Relaxed structures: I-42d CdGeAs2(100) on Fm-3m MgSe(100)

2 cells of CdGeAs2(100) on 9 of MgSe(100), with [010] along [011]; the film is strained by +2.6% and −3.0% in the plane and +0.4% along its normal. The learned potential PET-MAD placed the film on the substrate, for up to three pairs of terminations. DFT then relaxed up to 6 Å on each side of the interface, with the rest of the substrate held and the rest of the film rigid, and the same atoms of each slab alone.

The interface (64 As, 32 Cd, 32 Ge, 63 Mg and 63 Se atoms), relaxed in r2SCAN+rVV10:
254
Lattice="11.5633 0 0 0 11.5633 0 0 0 56" pbc="T T F"
Se 1.933 1.92 6.82
Se 5.788 1.92 6.82
Se 9.642 1.92 6.82
Se 1.933 5.774 6.82
Se 5.788 5.774 6.82
Se 9.642 5.774 6.82
Se 1.933 9.629 6.82
Se 5.788 9.629 6.82
Se 9.642 9.629 6.82
Mg 0.005 3.851 7.033
Mg 3.86 3.851 7.033
Mg 7.714 3.851 7.033
Mg 0.005 7.705 7.033
Mg 3.86 7.705 7.033
Mg 7.714 7.705 7.033
Mg 0.005 11.559 7.033
Mg 3.86 11.559 7.033
Mg 7.714 11.559 7.033
Mg 1.928 1.928 9.557
Mg 5.783 1.928 9.557
Mg 9.637 1.928 9.557
Mg 1.928 5.783 9.557
Mg 5.783 5.783 9.557
Mg 9.637 5.783 9.557
Mg 1.928 9.637 9.557
Mg 5.783 9.637 9.557
Mg 9.637 9.637 9.557
Se 3.853 3.852 9.663
Se 7.707 3.852 9.663
Se 11.562 3.852 9.663
Se 3.853 7.706 9.663
Se 7.707 7.706 9.663
Se 11.562 7.706 9.663
Se 3.853 11.561 9.663
Se 7.707 11.561 9.663
Se 11.562 11.561 9.663
Mg 0 0 12.351
Mg 3.854 0 12.351
Mg 7.709 0 12.351
Se 1.927 1.927 12.351
Se 5.782 1.927 12.351
Se 9.636 1.927 12.351
Mg 0 3.854 12.351
Mg 3.854 3.854 12.351
Mg 7.709 3.854 12.351
Se 1.927 5.782 12.351
Se 5.782 5.782 12.351
Se 9.636 5.782 12.351
Mg 0 7.709 12.351
Mg 3.854 7.709 12.351
Mg 7.709 7.709 12.351
Se 1.927 9.636 12.351
Se 5.782 9.636 12.351
Se 9.636 9.636 12.351
Se 0 0 15.077
Se 3.854 0 15.077
Se 7.709 0 15.077
Mg 1.927 1.927 15.077
Mg 5.782 1.927 15.077
Mg 9.636 1.927 15.077
Se 0 3.854 15.077
Se 3.854 3.854 15.077
Se 7.709 3.854 15.077
Mg 1.927 5.782 15.077
Mg 5.782 5.782 15.077
Mg 9.636 5.782 15.077
Se 0 7.709 15.077
Se 3.854 7.709 15.077
Se 7.709 7.709 15.077
Mg 1.927 9.636 15.077
Mg 5.782 9.636 15.077
Mg 9.636 9.636 15.077
Mg 0 0 17.802
Mg 3.854 0 17.802
Mg 7.709 0 17.802
Se 1.927 1.927 17.802
Se 5.782 1.927 17.802
Se 9.636 1.927 17.802
Mg 0 3.854 17.802
Mg 3.854 3.854 17.802
Mg 7.709 3.854 17.802
Se 1.927 5.782 17.802
Se 5.782 5.782 17.802
Se 9.636 5.782 17.802
Mg 0 7.709 17.802
Mg 3.854 7.709 17.802
Mg 7.709 7.709 17.802
Se 1.927 9.636 17.802
Se 5.782 9.636 17.802
Se 9.636 9.636 17.802
Mg 9.645 1.918 20.448
Se 3.846 7.737 20.446
Se 3.826 0.024 20.517
Mg 1.94 1.986 20.48
Se 3.85 3.841 20.524
Se 7.753 3.826 20.481
Mg 5.78 5.782 20.489
Se 7.714 7.719 20.48
Mg 1.917 9.627 20.538
Se 0.022 0.046 20.64
Se 7.75 0.008 20.574
Mg 5.795 1.923 20.574
Se 11.55 3.819 20.628
Mg 1.911 5.768 20.579
Mg 9.663 5.816 20.579
Se 0.013 7.731 20.569
Mg 5.818 9.649 20.564
Mg 9.633 9.614 20.591
Mg 3.905 7.661 23.017
Mg 7.639 3.936 23.062
Se 5.791 5.804 23.114
Mg 3.961 11.542 23.127
Mg 7.626 7.672 23.175
Se 5.809 1.935 23.263
Mg 3.955 3.953 23.307
Se 1.978 5.803 23.253
Se 9.553 5.814 23.261
Se 5.765 9.603 23.272
Se 9.638 9.595 23.327
Se 2.006 9.665 23.312
Mg 0.045 11.458 23.332
Se 9.643 1.865 23.435
Mg 0.047 7.638 23.431
Mg 7.63 11.518 23.403
Se 1.936 2.003 23.458
Mg 11.509 4.035 23.494
Ge 2.774 2.249 25.859
Ge 9.244 2.311 25.852
Cd 8.774 8.44 26.014
Cd 2.623 8.772 25.976
As 4.229 4.01 26.076
As 10.573 4.15 26.244
As 7.432 0.83 26.369
As 6.881 6.8 26.354
As 0.876 6.969 26.367
As 1.401 0.524 26.623
As 4.652 10.094 26.794
As 10.433 10.111 26.923
Cd 5.789 2.588 27.834
Cd 2.774 5.584 27.788
Cd 8.711 5.511 27.876
Ge 5.89 8.31 28.014
Cd 0.081 2.485 28.096
Ge 0.043 8.362 28.163
Ge 8.678 11.215 28.173
Ge 2.984 11.155 28.252
As 7.244 9.75 29.434
As 4.273 1.181 29.537
As 4.49 6.873 29.46
As 1.5 9.745 29.508
As 9.987 1.114 29.583
As 7.28 3.999 29.616
As 10.265 6.875 29.557
As 1.534 4.049 29.659
Ge 2.932 2.542 31.028
Ge 8.713 2.542 31.028
Ge 0.038 5.464 31.027
Ge 5.82 5.464 31.027
Cd 2.936 8.369 31.027
Cd 8.718 8.369 31.027
Cd 0.036 11.204 31.023
Cd 5.817 11.204 31.023
As 4.377 4.003 32.344
As 10.158 4.003 32.344
As 1.615 1.11 32.522
As 7.396 1.11 32.522
As 1.355 6.899 32.519
As 7.136 6.899 32.519
As 4.378 9.787 32.705
As 10.159 9.787 32.705
Cd 0.045 2.588 34.019
Cd 5.827 2.588 34.019
Cd 2.927 5.422 34.015
Cd 8.708 5.422 34.015
Ge 0.041 8.324 34.02
Ge 5.822 8.324 34.02
Ge 2.929 11.246 34.02
Ge 8.711 11.246 34.02
As 1.486 9.785 35.336
As 7.267 9.785 35.336
As 4.246 1.117 35.511
As 10.027 1.117 35.511
As 4.505 6.891 35.514
As 10.287 6.891 35.514
As 1.487 4.005 35.697
As 7.269 4.005 35.697
Ge 2.932 2.542 37.012
Ge 8.713 2.542 37.012
Ge 0.038 5.464 37.012
Ge 5.82 5.464 37.012
Cd 2.936 8.369 37.011
Cd 8.718 8.369 37.011
Cd 0.036 11.204 37.007
Cd 5.817 11.204 37.007
As 4.377 4.003 38.328
As 10.158 4.003 38.328
As 1.615 1.11 38.506
As 7.396 1.11 38.506
As 1.355 6.899 38.503
As 7.136 6.899 38.503
As 4.378 9.787 38.689
As 10.159 9.787 38.689
Cd 0.045 2.588 40.003
Cd 5.827 2.588 40.003
Cd 2.927 5.422 39.999
Cd 8.708 5.422 39.999
Ge 0.041 8.324 40.004
Ge 5.822 8.324 40.004
Ge 2.929 11.246 40.004
Ge 8.711 11.246 40.004
As 1.486 9.785 41.32
As 7.267 9.785 41.32
As 4.246 1.117 41.495
As 10.027 1.117 41.495
As 4.505 6.891 41.498
As 10.287 6.891 41.498
As 1.487 4.005 41.681
As 7.269 4.005 41.681
Ge 2.932 2.542 42.996
Ge 8.713 2.542 42.996
Ge 0.038 5.464 42.996
Ge 5.82 5.464 42.996
Cd 2.936 8.369 42.995
Cd 8.718 8.369 42.995
Cd 0.036 11.204 42.991
Cd 5.817 11.204 42.991
As 4.374 3.977 44.345
As 10.156 3.977 44.345
As 1.373 6.905 44.403
As 7.154 6.905 44.403
As 1.623 1.106 44.533
As 7.405 1.106 44.533
As 4.416 9.754 44.638
As 10.198 9.754 44.638
Ge 0.122 8.31 45.925
Ge 5.903 8.31 45.925
Cd 2.818 5.377 45.972
Cd 8.6 5.377 45.972
Ge 2.993 11.201 46.017
Ge 8.774 11.201 46.017
Cd 5.622 2.391 46.077
Cd 11.403 2.391 46.077
As 1.796 9.445 47.346
As 7.577 9.445 47.346
As 4.829 6.589 47.368
As 10.61 6.589 47.368
As 0.723 4.711 47.486
As 6.505 4.711 47.486
As 3.879 1.189 47.676
As 9.661 1.189 47.676
Cd 5.776 11.135 47.917
Cd 11.558 11.135 47.917
Ge 0.606 6.281 49.253
Ge 6.387 6.281 49.253

The strained slab of I-42d CdGeAs2(100) alone (64 As, 32 Cd and 32 Ge atoms), relaxed in r2SCAN+rVV10:
128
Lattice="11.5633 0 0 0 11.5633 0 0 0 38.4" pbc="T T F"
Ge 9.51 1.641 7.032
As 4.599 4.33 8.282
Cd 2.939 8.41 8.274
Cd 8.766 8.488 8.258
Ge 3.231 2.603 8.543
As 6.883 6.864 8.521
As 1.672 0.902 8.628
As 1.048 6.794 8.569
As 9.488 3.283 8.729
As 7.804 1.448 8.836
As 4.748 10.085 8.871
As 10.564 10.143 8.899
Cd 2.904 5.634 10.134
Cd 8.607 5.627 10.124
Cd 0.107 2.525 10.218
Cd 5.753 2.754 10.211
Ge 0.174 8.356 10.211
Ge 5.979 8.389 10.209
Ge 3.052 11.196 10.283
Ge 8.867 11.291 10.29
As 1.578 9.794 11.595
As 7.391 9.842 11.572
As 4.321 1.14 11.724
As 4.62 6.95 11.695
As 10.363 6.908 11.677
As 10.119 1.131 11.798
As 1.578 4.051 11.838
As 7.345 4.056 11.868
Ge 3.013 2.569 13.207
Ge 8.795 2.569 13.207
Ge 0.12 5.491 13.207
Ge 5.901 5.491 13.207
Cd 3.017 8.396 13.206
Cd 8.799 8.396 13.206
Cd 0.117 11.23 13.202
Cd 5.899 11.23 13.202
As 4.458 4.03 14.523
As 10.239 4.03 14.523
As 1.696 1.136 14.701
As 7.478 1.136 14.701
As 1.436 6.925 14.698
As 7.218 6.925 14.698
As 4.459 9.813 14.884
As 10.241 9.813 14.884
Cd 0.126 2.614 16.198
Cd 5.908 2.614 16.198
Cd 3.008 5.448 16.194
Cd 8.789 5.448 16.194
Ge 0.122 8.351 16.199
Ge 5.904 8.351 16.199
Ge 3.01 11.272 16.199
Ge 8.792 11.272 16.199
As 1.567 9.811 17.515
As 7.349 9.811 17.515
As 4.327 1.143 17.69
As 10.108 1.143 17.69
As 4.587 6.918 17.693
As 10.368 6.918 17.693
As 1.568 4.032 17.877
As 7.35 4.032 17.877
Ge 3.013 2.569 19.191
Ge 8.795 2.569 19.191
Ge 0.12 5.491 19.191
Ge 5.901 5.491 19.191
Cd 3.017 8.396 19.19
Cd 8.799 8.396 19.19
Cd 0.117 11.23 19.186
Cd 5.899 11.23 19.186
As 4.458 4.03 20.507
As 10.239 4.03 20.507
As 1.696 1.136 20.685
As 7.478 1.136 20.685
As 1.436 6.925 20.682
As 7.218 6.925 20.682
As 4.459 9.813 20.869
As 10.241 9.813 20.869
Cd 0.126 2.614 22.182
Cd 5.908 2.614 22.182
Cd 3.008 5.448 22.178
Cd 8.789 5.448 22.178
Ge 0.122 8.351 22.183
Ge 5.904 8.351 22.183
Ge 3.01 11.272 22.183
Ge 8.792 11.272 22.183
As 1.567 9.811 23.499
As 7.349 9.811 23.499
As 4.327 1.143 23.674
As 10.108 1.143 23.674
As 4.587 6.918 23.677
As 10.368 6.918 23.677
As 1.568 4.032 23.86
As 7.35 4.032 23.86
Ge 3.013 2.569 25.175
Ge 8.795 2.569 25.175
Ge 0.12 5.491 25.175
Ge 5.901 5.491 25.175
Cd 3.017 8.396 25.174
Cd 8.799 8.396 25.174
Cd 0.117 11.23 25.17
Cd 5.899 11.23 25.17
As 4.455 4.004 26.524
As 10.237 4.004 26.524
As 1.454 6.931 26.582
As 7.236 6.931 26.582
As 1.704 1.133 26.712
As 7.486 1.133 26.712
As 4.497 9.781 26.817
As 10.279 9.781 26.817
Ge 0.203 8.336 28.104
Ge 5.985 8.336 28.104
Cd 2.9 5.404 28.151
Cd 8.681 5.404 28.151
Ge 3.074 11.228 28.196
Ge 8.855 11.228 28.196
Cd 5.703 2.418 28.256
Cd 11.485 2.418 28.256
As 4.91 6.615 29.547
As 10.691 6.615 29.547
As 1.877 9.471 29.525
As 7.659 9.471 29.525
As 0.805 4.737 29.665
As 6.586 4.737 29.665
As 3.96 1.215 29.855
As 9.742 1.215 29.855
Cd 0.076 11.162 30.096
Cd 5.857 11.162 30.096
Ge 0.687 6.308 31.432
Ge 6.469 6.308 31.432

The interface (64 As, 32 Cd, 32 Ge, 63 Mg and 63 Se atoms), relaxed in r2SCAN+rVV10:
254
Lattice="11.5633 0 0 0 11.5633 0 0 0 56" pbc="T T F"
Se 1.933 1.92 6.629
Se 5.788 1.92 6.629
Se 9.642 1.92 6.629
Se 1.933 5.774 6.629
Se 5.788 5.774 6.629
Se 9.642 5.774 6.629
Se 1.933 9.629 6.629
Se 5.788 9.629 6.629
Se 9.642 9.629 6.629
Mg 0.005 3.851 6.842
Mg 3.86 3.851 6.842
Mg 7.714 3.851 6.842
Mg 0.005 7.705 6.842
Mg 3.86 7.705 6.842
Mg 7.714 7.705 6.842
Mg 0.005 11.559 6.842
Mg 3.86 11.559 6.842
Mg 7.714 11.559 6.842
Mg 1.928 1.928 9.366
Mg 5.783 1.928 9.366
Mg 9.637 1.928 9.366
Mg 1.928 5.783 9.366
Mg 5.783 5.783 9.366
Mg 9.637 5.783 9.366
Mg 1.928 9.637 9.366
Mg 5.783 9.637 9.366
Mg 9.637 9.637 9.366
Se 3.853 3.852 9.473
Se 7.707 3.852 9.473
Se 11.562 3.852 9.473
Se 3.853 7.706 9.473
Se 7.707 7.706 9.473
Se 11.562 7.706 9.473
Se 3.853 11.561 9.473
Se 7.707 11.561 9.473
Se 11.562 11.561 9.473
Mg 0 0 12.161
Mg 3.854 0 12.161
Mg 7.709 0 12.161
Se 1.927 1.927 12.161
Se 5.782 1.927 12.161
Se 9.636 1.927 12.161
Mg 0 3.854 12.161
Mg 3.854 3.854 12.161
Mg 7.709 3.854 12.161
Se 1.927 5.782 12.161
Se 5.782 5.782 12.161
Se 9.636 5.782 12.161
Mg 0 7.709 12.161
Mg 3.854 7.709 12.161
Mg 7.709 7.709 12.161
Se 1.927 9.636 12.161
Se 5.782 9.636 12.161
Se 9.636 9.636 12.161
Se 0 0 14.886
Se 3.854 0 14.886
Se 7.709 0 14.886
Mg 1.927 1.927 14.886
Mg 5.782 1.927 14.886
Mg 9.636 1.927 14.886
Se 0 3.854 14.886
Se 3.854 3.854 14.886
Se 7.709 3.854 14.886
Mg 1.927 5.782 14.886
Mg 5.782 5.782 14.886
Mg 9.636 5.782 14.886
Se 0 7.709 14.886
Se 3.854 7.709 14.886
Se 7.709 7.709 14.886
Mg 1.927 9.636 14.886
Mg 5.782 9.636 14.886
Mg 9.636 9.636 14.886
Mg 0 0 17.611
Mg 3.854 0 17.611
Mg 7.709 0 17.611
Se 1.927 1.927 17.611
Se 5.782 1.927 17.611
Se 9.636 1.927 17.611
Mg 0 3.854 17.611
Mg 3.854 3.854 17.611
Mg 7.709 3.854 17.611
Se 1.927 5.782 17.611
Se 5.782 5.782 17.611
Se 9.636 5.782 17.611
Mg 0 7.709 17.611
Mg 3.854 7.709 17.611
Mg 7.709 7.709 17.611
Se 1.927 9.636 17.611
Se 5.782 9.636 17.611
Se 9.636 9.636 17.611
Se 0.001 0.014 20.303
Se 3.852 -0.001 20.318
Se 3.907 3.826 20.344
Se 11.556 3.827 20.329
Se 7.672 3.866 20.327
Mg 1.937 5.752 20.256
Mg 5.762 5.778 20.259
Se 11.547 7.75 20.287
Mg 9.639 9.639 20.349
Se 7.733 11.552 20.328
Mg 1.919 1.947 20.421
Mg 5.79 1.907 20.398
Mg 9.653 1.949 20.431
Mg 9.639 5.782 20.353
Se 3.899 7.703 20.351
Se 7.672 7.698 20.448
Mg 1.933 9.635 20.405
Mg 5.785 9.62 20.446
Se 1.99 5.761 22.803
Mg 0.031 0.074 22.913
Mg 7.762 3.832 22.937
Mg 0.059 7.637 22.899
Mg 3.859 11.554 22.935
Mg 7.702 0.021 22.952
Mg 3.775 3.762 23.035
Se 9.624 5.801 22.979
Mg 0.014 3.966 23.12
Mg 3.748 7.736 23.06
Se 1.895 9.659 23.134
Se 1.919 1.897 23.223
Se 5.822 1.888 23.154
Se 9.641 1.963 23.222
Mg 7.798 7.748 23.246
Se 5.76 9.629 23.207
Se 9.721 9.758 23.192
Se 5.794 5.75 23.492
As 4.866 4.467 25.455
As 0.233 5.283 25.717
As 2.059 7.06 25.876
As 8.28 7.551 25.892
Cd 10.09 9.489 26.034
Cd 6.673 3.366 27.058
Ge 3.939 6.009 27.127
Cd 4.741 10.754 27.134
Ge 9.967 6.13 27.174
Ge 0.802 8.778 27.163
Ge 6.639 8.864 27.183
Cd 0.765 3.249 27.313
As 8.703 4.359 28.323
As 2.408 10.238 28.298
As 8.306 10.309 28.253
As 2.905 4.222 28.414
As 11.078 1.288 28.461
As 5.564 1.423 28.505
As 5.45 7.241 28.548
As 11.267 7.35 28.776
Ge 1.171 0.125 29.873
Ge 7.075 0.061 29.894
Ge 4.178 2.874 29.944
Ge 9.934 2.899 29.905
Cd 1.367 5.731 29.942
Cd 7.118 5.755 29.915
Cd 3.941 8.846 29.946
Cd 9.651 8.95 29.987
As 2.663 1.512 31.235
As 8.445 1.512 31.235
As 5.423 4.407 31.41
As 11.205 4.407 31.41
As 5.683 10.182 31.413
As 11.465 10.182 31.413
As 2.665 7.296 31.596
As 8.446 7.296 31.596
Cd 4.114 0.097 32.91
Cd 9.895 0.097 32.91
Cd 1.214 2.931 32.906
Cd 6.995 2.931 32.906
Ge 4.109 5.833 32.911
Ge 9.891 5.833 32.911
Ge 1.216 8.755 32.911
Ge 6.998 8.755 32.911
As 5.554 7.294 34.227
As 11.336 7.294 34.227
As 2.792 4.4 34.405
As 8.574 4.4 34.405
As 2.532 10.189 34.402
As 8.314 10.189 34.402
As 5.556 1.514 34.588
As 11.337 1.514 34.588
Ge 1.219 0.051 35.903
Ge 7 0.051 35.903
Ge 4.107 2.973 35.903
Ge 9.889 2.973 35.903
Cd 1.223 5.878 35.902
Cd 7.005 5.878 35.902
Cd 4.104 8.712 35.898
Cd 9.886 8.712 35.898
As 2.663 1.512 37.219
As 8.445 1.512 37.219
As 5.423 4.407 37.394
As 11.205 4.407 37.394
As 5.683 10.182 37.397
As 11.465 10.182 37.397
As 2.665 7.296 37.581
As 8.446 7.296 37.581
Cd 4.114 0.097 38.894
Cd 9.895 0.097 38.894
Cd 1.214 2.931 38.89
Cd 6.995 2.931 38.89
Ge 4.109 5.833 38.895
Ge 9.891 5.833 38.895
Ge 1.216 8.755 38.895
Ge 6.998 8.755 38.895
As 5.554 7.294 40.211
As 11.336 7.294 40.211
As 2.792 4.4 40.389
As 8.574 4.4 40.389
As 2.532 10.189 40.386
As 8.314 10.189 40.386
As 5.556 1.514 40.573
As 11.337 1.514 40.573
Ge 1.219 0.051 41.887
Ge 7 0.051 41.887
Ge 4.107 2.973 41.887
Ge 9.889 2.973 41.887
Cd 1.223 5.878 41.886
Cd 7.005 5.878 41.886
Cd 4.104 8.712 41.882
Cd 9.886 8.712 41.882
As 2.663 1.512 43.203
As 8.445 1.512 43.203
As 5.423 4.407 43.378
As 11.205 4.407 43.378
As 5.683 10.182 43.381
As 11.465 10.182 43.381
As 2.665 7.296 43.565
As 8.446 7.296 43.565
Cd 1.38 3.074 44.781
Cd 7.162 3.074 44.781
Ge 4.077 5.854 44.924
Ge 9.858 5.854 44.924
Ge 1.193 8.703 44.893
Ge 6.974 8.703 44.893
Cd 3.984 11.53 44.901
Cd 9.766 11.53 44.901
As 5.697 1.506 46.167
As 11.479 1.506 46.167
As 5.57 7.237 46.328
As 11.352 7.237 46.328
As 2.938 4.329 46.47
As 8.72 4.329 46.47
As 2.372 10.114 46.471
As 8.153 10.114 46.471
Cd 0.625 4.948 47.543
Cd 6.406 4.948 47.543
Ge 4.598 2.969 47.74
Ge 10.38 2.969 47.74
Cd 4.515 9.273 47.675
Cd 10.297 9.273 47.675
Ge 1.244 0.307 47.793
Ge 7.026 0.307 47.793
As 3.336 1.284 49.155
As 9.118 1.284 49.155
As 5.17 11.167 49.377
As 10.952 11.167 49.377

The strained slab of I-42d CdGeAs2(100) alone (64 As, 32 Cd and 32 Ge atoms), relaxed in r2SCAN+rVV10:
128
Lattice="11.5633 0 0 0 11.5633 0 0 0 38.4" pbc="T T F"
As 0.137 5.389 7.233
As 5.919 5.388 7.232
As 1.994 7.055 7.464
As 7.774 7.056 7.465
Ge 4.075 6.073 8.826
Ge 9.856 6.072 8.826
Cd 0.795 3.502 8.922
Cd 6.577 3.502 8.922
Ge 0.737 8.769 8.871
Ge 6.518 8.769 8.871
Cd 4.701 10.745 9.029
Cd 10.483 10.745 9.029
As 2.935 4.332 10.149
As 8.716 4.332 10.149
As 2.386 10.14 10.123
As 8.168 10.14 10.123
As 5.535 1.462 10.272
As 11.316 1.462 10.272
As 5.395 7.309 10.427
As 11.176 7.309 10.426
Ge 1.241 0.079 11.687
Ge 7.022 0.079 11.687
Ge 4.124 2.911 11.712
Ge 9.906 2.911 11.712
Cd 1.325 5.774 11.687
Cd 7.107 5.774 11.687
Cd 3.911 8.876 11.814
Cd 9.693 8.876 11.813
As 2.66 1.505 13.037
As 8.442 1.505 13.037
As 5.42 4.401 13.212
As 11.202 4.401 13.212
As 5.68 10.175 13.215
As 11.462 10.175 13.215
As 2.662 7.289 13.399
As 8.443 7.289 13.399
Cd 4.111 0.09 14.713
Cd 9.892 0.09 14.713
Cd 1.21 2.924 14.708
Cd 6.992 2.924 14.708
Ge 4.106 5.826 14.713
Ge 9.888 5.826 14.713
Ge 1.213 8.748 14.713
Ge 6.995 8.748 14.713
As 5.551 7.287 16.029
As 11.333 7.287 16.029
As 2.789 4.393 16.207
As 8.571 4.393 16.207
As 2.529 10.182 16.204
As 8.311 10.182 16.204
As 5.553 1.507 16.391
As 11.334 1.507 16.391
Ge 1.216 0.044 17.705
Ge 6.997 0.044 17.705
Ge 4.104 2.966 17.705
Ge 9.886 2.966 17.705
Cd 1.22 5.871 17.705
Cd 7.002 5.871 17.705
Cd 4.101 8.706 17.7
Cd 9.883 8.706 17.7
As 2.66 1.505 19.021
As 8.442 1.505 19.021
As 5.42 4.401 19.197
As 11.202 4.401 19.197
As 5.68 10.175 19.199
As 11.462 10.175 19.199
As 2.662 7.289 19.383
As 8.443 7.289 19.383
Cd 4.111 0.09 20.697
Cd 9.892 0.09 20.697
Cd 1.21 2.924 20.692
Cd 6.992 2.924 20.692
Ge 4.106 5.826 20.698
Ge 9.888 5.826 20.698
Ge 1.213 8.748 20.697
Ge 6.995 8.748 20.697
As 5.551 7.287 22.013
As 11.333 7.287 22.013
As 2.789 4.393 22.191
As 8.571 4.393 22.191
As 2.529 10.182 22.189
As 8.311 10.182 22.189
As 5.553 1.507 22.375
As 11.334 1.507 22.375
Ge 1.216 0.044 23.689
Ge 6.997 0.044 23.689
Ge 4.104 2.966 23.689
Ge 9.886 2.966 23.689
Cd 1.22 5.871 23.689
Cd 7.002 5.871 23.689
Cd 4.101 8.706 23.684
Cd 9.883 8.706 23.684
As 2.66 1.505 25.005
As 8.442 1.505 25.005
As 5.42 4.401 25.18
As 11.202 4.401 25.18
As 5.68 10.175 25.183
As 11.462 10.175 25.183
As 2.662 7.289 25.367
As 8.443 7.289 25.367
Cd 1.377 3.067 26.583
Cd 7.159 3.067 26.583
Ge 4.074 5.848 26.726
Ge 9.855 5.848 26.726
Ge 1.19 8.697 26.695
Ge 6.971 8.697 26.695
Cd 3.981 11.523 26.703
Cd 9.763 11.523 26.703
As 5.694 1.499 27.97
As 11.476 1.499 27.97
As 5.567 7.23 28.13
As 11.349 7.23 28.13
As 2.935 4.322 28.272
As 8.716 4.322 28.272
As 2.369 10.107 28.273
As 8.15 10.107 28.273
Cd 0.622 4.941 29.345
Cd 6.403 4.941 29.345
Ge 4.595 2.962 29.543
Ge 10.377 2.962 29.543
Cd 4.512 9.266 29.477
Cd 10.294 9.266 29.477
Ge 1.241 0.3 29.595
Ge 7.023 0.3 29.595
As 3.333 1.277 30.957
As 9.115 1.277 30.957
As 5.167 11.16 31.179
As 10.949 11.16 31.179
